Relaxed structures from a DFT study of these cases:
- Ni in place of one Ru atom in the top plane of the stepped Ru(10-15) surface
- Ni in place of one Ru atom 0.8 Å below the stepped Ru(10-15) surface
- Ni in place of one Ru atom 2.3 Å below the stepped Ru(10-15) surface
- Ni in place of one Ru atom 3.9 Å below the stepped Ru(10-15) surface

They can include metastable forms, forms that only their symmetry keeps from distorting, and reference structures, such as a clean host or a free molecule. Many lattices were held, and may come from another functional. Learned potentials proposed many of the starting structures, and made any amorphous part.

A slab (1 Ni and 77 Ru atoms), relaxed in rev-vdW-DF2 with the first 21 atoms held:
78
Lattice="12.5576 0 0 -0.8766 8.0795 0 0 0 23.3" pbc="T T F"
Ru 1.042 0.113 5.5
Ru 0.75 2.806 5.5
Ru 0.458 5.499 5.5
Ru 6.737 2.093 5.634
Ru 6.444 4.787 5.634
Ru 6.152 7.48 5.634
Ru 11.262 1.222 6.303
Ru 10.97 3.915 6.303
Ru 10.678 6.608 6.303
Ru 4.691 0.509 6.437
Ru 4.399 3.202 6.437
Ru 4.107 5.895 6.437
Ru 8.925 2.331 7.106
Ru 8.632 5.024 7.106
Ru 8.34 7.717 7.106
Ru 2.354 1.618 7.24
Ru 2.061 4.311 7.24
Ru 1.769 7.004 7.24
Ru 6.879 0.746 7.909
Ru 6.587 3.439 7.909
Ru 6.295 6.133 7.909
Ru 0.293 0.031 7.949
Ru 0.001 2.723 7.947
Ru -0.29 5.417 7.947
Ru 4.541 1.853 8.667
Ru 4.243 4.547 8.662
Ru 3.956 7.243 8.668
Ru 10.532 1.144 8.795
Ru 10.24 3.836 8.793
Ru 9.948 6.53 8.793
Ru 2.497 0.27 9.493
Ru 2.207 2.964 9.496
Ru 1.913 5.656 9.496
Ru 8.195 2.254 9.614
Ru 7.903 4.945 9.617
Ru 7.611 7.636 9.614
Ru 0.146 1.378 10.255
Ru -0.14 4.071 10.255
Ru -0.436 6.764 10.254
Ru 6.149 0.666 10.432
Ru 5.859 3.364 10.428
Ru 5.567 6.048 10.427
Ru 10.372 2.488 11.094
Ru 10.086 5.182 11.087
Ru 9.789 7.876 11.093
Ru 3.797 1.768 11.233
Ru 3.505 4.466 11.24
Ru 3.21 7.164 11.233
Ru 8.342 0.906 11.901
Ru 8.055 3.6 11.906
Ru 7.764 6.29 11.905
Ru 1.758 0.19 12.024
Ru 1.46 2.881 12.017
Ru 1.167 5.577 12.017
Ru 6.014 2.021 12.684
Ru 5.695 4.704 12.691
Ru 5.43 7.393 12.684
Ru 11.985 1.304 12.816
Ru 11.696 3.998 12.817
Ru 11.399 6.689 12.819
Ru 3.924 0.426 13.539
Ru 3.633 3.128 13.519
Ru 3.343 5.798 13.519
Ru 9.345 5.103 13.641
Ru 9.609 2.413 13.662
Ru 9.03 7.784 13.659
Ru 1.565 1.531 14.237
Ru 1.284 4.224 14.229
Ru 0.978 6.918 14.237
Ru 7.562 0.82 14.356
Ru 7.297 3.511 14.356
Ru 7.004 6.215 14.354
Ru 11.873 2.658 14.961
Ru 11.588 5.342 14.966
Ru 11.291 8.044 14.962
Ru 5.329 1.933 15.096
Ni 5.049 4.633 15.065
Ru 4.741 7.328 15.094

A slab (1 Ni and 77 Ru atoms), relaxed in rev-vdW-DF2 with the first 21 atoms held:
78
Lattice="12.5576 0 0 -0.8766 8.0795 0 0 0 23.3" pbc="T T F"
Ru 1.042 0.113 5.5
Ru 0.75 2.806 5.5
Ru 0.458 5.499 5.5
Ru 6.737 2.093 5.634
Ru 6.444 4.787 5.634
Ru 6.152 7.48 5.634
Ru 11.262 1.222 6.303
Ru 10.97 3.915 6.303
Ru 10.678 6.608 6.303
Ru 4.691 0.509 6.437
Ru 4.399 3.202 6.437
Ru 4.107 5.895 6.437
Ru 8.925 2.331 7.106
Ru 8.632 5.024 7.106
Ru 8.34 7.717 7.106
Ru 2.354 1.618 7.24
Ru 2.061 4.311 7.24
Ru 1.769 7.004 7.24
Ru 6.879 0.746 7.909
Ru 6.587 3.439 7.909
Ru 6.295 6.133 7.909
Ru 0.294 0.03 7.951
Ru 0.002 2.724 7.951
Ru -0.289 5.416 7.951
Ru 4.535 1.854 8.66
Ru 4.242 4.547 8.661
Ru 3.95 7.24 8.661
Ru 10.531 1.143 8.793
Ru 10.239 3.837 8.793
Ru 9.946 6.53 8.795
Ru 2.497 0.271 9.494
Ru 2.205 2.963 9.495
Ru 1.917 5.656 9.501
Ru 8.193 2.252 9.613
Ru 7.902 4.946 9.606
Ru 7.611 7.638 9.607
Ru 0.146 1.376 10.261
Ru -0.147 4.07 10.26
Ru -0.434 6.764 10.254
Ru 6.137 0.67 10.423
Ru 5.847 3.355 10.423
Ru 5.558 6.052 10.423
Ru 10.373 2.489 11.087
Ru 10.081 5.183 11.094
Ru 9.789 7.873 11.094
Ru 3.798 1.774 11.238
Ru 3.508 4.462 11.237
Ru 3.215 7.163 11.236
Ru 8.338 0.904 11.894
Ru 8.046 3.599 11.893
Ru 7.733 6.29 11.879
Ru 1.757 0.187 12.018
Ru 1.467 2.883 12.019
Ru 1.168 5.576 12.017
Ru 6.01 2.015 12.702
Ru 5.732 4.722 12.672
Ru 5.441 7.39 12.673
Ru 11.973 1.296 12.825
Ru 11.678 4.001 12.826
Ru 11.403 6.689 12.819
Ru 3.349 5.811 13.516
Ru 3.928 0.422 13.558
Ru 9.637 2.409 13.639
Ru 3.635 3.122 13.559
Ru 9.335 5.107 13.629
Ru 9.044 7.789 13.63
Ru 1.57 1.532 14.224
Ru 1.272 4.225 14.23
Ru 0.988 6.912 14.232
Ni 7.009 6.211 14.346
Ru 7.565 0.829 14.351
Ru 7.275 3.505 14.352
Ru 11.883 2.654 14.973
Ru 11.585 5.351 14.97
Ru 11.298 8.04 14.968
Ru 5.32 1.937 15.118
Ru 5.071 4.644 15.079
Ru 4.78 7.323 15.079

A slab (1 Ni and 77 Ru atoms), relaxed in rev-vdW-DF2 with the first 21 atoms held:
78
Lattice="12.5576 0 0 -0.8766 8.0795 0 0 0 23.3" pbc="T T F"
Ru 1.042 0.113 5.5
Ru 0.75 2.806 5.5
Ru 0.458 5.499 5.5
Ru 6.737 2.093 5.634
Ru 6.444 4.787 5.634
Ru 6.152 7.48 5.634
Ru 11.262 1.222 6.303
Ru 10.97 3.915 6.303
Ru 10.678 6.608 6.303
Ru 4.691 0.509 6.437
Ru 4.399 3.202 6.437
Ru 4.107 5.895 6.437
Ru 8.925 2.331 7.106
Ru 8.632 5.024 7.106
Ru 8.34 7.717 7.106
Ru 2.354 1.618 7.24
Ru 2.061 4.311 7.24
Ru 1.769 7.004 7.24
Ru 6.879 0.746 7.909
Ru 6.587 3.439 7.909
Ru 6.295 6.133 7.909
Ru 0.293 0.032 7.949
Ru 0.001 2.722 7.949
Ru -0.292 5.417 7.949
Ru 4.536 1.854 8.661
Ru 4.243 4.548 8.664
Ru 3.951 7.24 8.665
Ru 10.535 1.144 8.805
Ru 10.235 3.836 8.793
Ru 9.944 6.53 8.793
Ru 2.497 0.272 9.492
Ru 2.205 2.963 9.492
Ru 1.912 5.657 9.492
Ru 8.197 2.252 9.618
Ru 7.896 4.945 9.612
Ru 7.612 7.638 9.617
Ru 0.143 1.377 10.237
Ru -0.143 4.069 10.244
Ru -0.435 6.766 10.244
Ru 6.144 0.667 10.432
Ru 5.849 3.358 10.428
Ru 5.56 6.053 10.427
Ru 10.376 2.482 11.082
Ru 10.068 5.181 11.082
Ru 9.791 7.883 11.08
Ru 3.796 1.773 11.239
Ru 3.495 4.459 11.238
Ru 3.199 7.166 11.238
Ru 8.347 0.906 11.9
Ru 8.052 3.595 11.9
Ru 7.757 6.295 11.9
Ru 1.741 0.189 12.012
Ru 1.448 2.88 12.012
Ru 1.168 5.575 12.015
Ru 6.011 2.016 12.693
Ru 5.72 4.708 12.698
Ru 5.419 7.401 12.693
Ni 11.972 1.301 12.751
Ru 11.69 4.021 12.792
Ru 11.403 6.663 12.792
Ru 3.914 0.429 13.548
Ru 3.625 3.114 13.545
Ru 3.341 5.811 13.541
Ru 9.352 5.104 13.637
Ru 9.648 2.413 13.662
Ru 9.068 7.795 13.658
Ru 1.523 1.529 14.195
Ru 1.27 4.233 14.22
Ru 0.982 6.908 14.219
Ru 7.563 0.821 14.361
Ru 7.294 3.506 14.357
Ru 6.999 6.221 14.355
Ru 11.839 2.634 14.907
Ru 11.257 8.052 14.905
Ru 11.589 5.348 14.975
Ru 5.332 1.941 15.11
Ru 5.043 4.634 15.111
Ru 4.75 7.326 15.111

A slab (1 Ni and 77 Ru atoms), relaxed in rev-vdW-DF2 with the first 21 atoms held:
78
Lattice="12.5576 0 0 -0.8766 8.0795 0 0 0 23.3" pbc="T T F"
Ru 1.042 0.113 5.5
Ru 0.75 2.806 5.5
Ru 0.458 5.499 5.5
Ru 6.737 2.093 5.634
Ru 6.444 4.787 5.634
Ru 6.152 7.48 5.634
Ru 11.262 1.222 6.303
Ru 10.97 3.915 6.303
Ru 10.678 6.608 6.303
Ru 4.691 0.509 6.437
Ru 4.399 3.202 6.437
Ru 4.107 5.895 6.437
Ru 8.925 2.331 7.106
Ru 8.632 5.024 7.106
Ru 8.34 7.717 7.106
Ru 2.354 1.618 7.24
Ru 2.061 4.311 7.24
Ru 1.769 7.004 7.24
Ru 6.879 0.746 7.909
Ru 6.587 3.439 7.909
Ru 6.295 6.133 7.909
Ru 0.001 2.725 7.949
Ru -0.289 5.416 7.95
Ru 0.292 0.03 7.951
Ru 4.538 1.855 8.657
Ru 4.227 4.546 8.659
Ru 3.953 7.24 8.658
Ru 10.531 1.144 8.793
Ru 10.239 3.837 8.796
Ru 9.946 6.528 8.794
Ru 2.493 0.271 9.488
Ru 2.214 2.974 9.486
Ru 1.923 5.648 9.487
Ru 8.182 2.257 9.618
Ru 7.901 4.945 9.611
Ru 7.6 7.63 9.62
Ru 0.148 1.376 10.25
Ru -0.434 6.764 10.248
Ru -0.139 4.071 10.252
Ru 6.15 0.666 10.425
Ru 5.847 3.361 10.424
Ru 5.556 6.049 10.424
Ru 10.369 2.489 11.085
Ru 10.081 5.181 11.087
Ru 9.79 7.875 11.091
Ru 3.804 1.755 11.224
Ni 3.501 4.465 11.214
Ru 3.216 7.179 11.223
Ru 8.347 0.905 11.906
Ru 8.052 3.6 11.899
Ru 7.76 6.289 11.898
Ru 1.756 0.189 12.006
Ru 1.471 2.882 12.001
Ru 1.178 5.575 12.002
Ru 6.01 2.015 12.689
Ru 5.698 4.704 12.688
Ru 5.426 7.396 12.689
Ru 12.001 1.316 12.808
Ru 11.692 3.996 12.817
Ru 11.42 6.678 12.809
Ru 3.923 0.422 13.528
Ru 3.65 3.118 13.519
Ru 3.358 5.81 13.518
Ru 9.637 2.409 13.643
Ru 9.346 5.103 13.637
Ru 9.051 7.793 13.653
Ru 1.581 1.542 14.221
Ru 1.286 4.223 14.21
Ru 1 6.906 14.222
Ru 7.562 0.817 14.357
Ru 7.268 3.515 14.353
Ru 6.977 6.201 14.352
Ru 11.3 8.041 14.948
Ru 11.898 2.658 14.965
Ru 11.608 5.348 14.965
Ru 5.313 1.943 15.103
Ru 5.03 4.629 15.097
Ru 4.728 7.312 15.102
